Relaxed crystal structures

Sc2Cr3O12 (Pbcn), relaxed in r2SCAN:
{"group": "Pbcn", "cell": {"a": 12.552, "b": 8.572, "c": 8.552}, "sites": [["Sc", "8d", 0.0935, 0.2462, 0.1072], ["Cr", "4c", 0, 0.6008, 0.25], ["Cr", "8d", 0.168, 0.1147, 0.4669], ["O", "8d", 0.0796, 0.4885, 0.1497], ["O", "8d", 0.0661, 0.7127, 0.3721], ["O", "8d", 0.0786, 0.2203, 0.356], ["O", "8d", 0.1023, 0.9939, 0.5807], ["O", "8d", 0.2444, 0.2297, 0.5743], ["O", "8d", 0.24, 1.0183, 0.3535]]}
